Relaxed surfaces of CuSi2N3 (Cmc21)

Miller indices refer to the conventional cell with roughly a = 9.2 Å, b = 5.3 Å, c = 4.8 Å. A slab's termination, or an adsorbate's site, needn't be the most stable one. Unless it was free, the lattice is the bulk crystal's, which may come from another functional.

A (110) slab (6 Cu, 18 N and 12 Si atoms), relaxed in r2SCAN:
36
Lattice="4.8663 0 0 0 5.3152 0 0 0 26.7203" pbc="T T F"
Cu 4.51 5.117 7.013
N 0.804 1.264 7.256
N 2.812 4.498 7.47
Si 2.318 0.76 7.673
N 3.2 1.96 8.541
Si 0.077 1.795 8.728
Si 2.46 3.527 8.805
N 0.756 3.36 9.106
N 0.401 0.728 10.037
Cu 2.381 0.892 10.341
N 3.163 4.108 10.325
Si 0.039 4.407 10.298
Cu 4.802 1.7 11.751
N 0.722 3.862 11.832
Si 2.454 3.55 11.851
N 2.823 1.919 12.098
N 3.15 4.592 13.089
Si 0.019 4.412 13.343
Si 2.452 0.876 13.377
N 0.717 0.696 13.632
N 0.39 3.37 14.622
N 3.155 1.426 14.888
Si 0.021 1.738 14.869
Cu 2.369 3.588 14.97
Si 2.472 0.881 16.423
N 0.73 1.18 16.395
Cu 4.814 4.396 16.379
N 2.834 4.561 16.683
N 3.189 1.928 17.615
Si 0.027 1.762 17.915
Si 2.51 3.493 17.993
N 0.766 3.328 18.179
Si 4.751 4.528 19.047
N 0.379 0.79 19.25
N 3.237 4.024 19.464
Cu 2.077 0.171 19.707
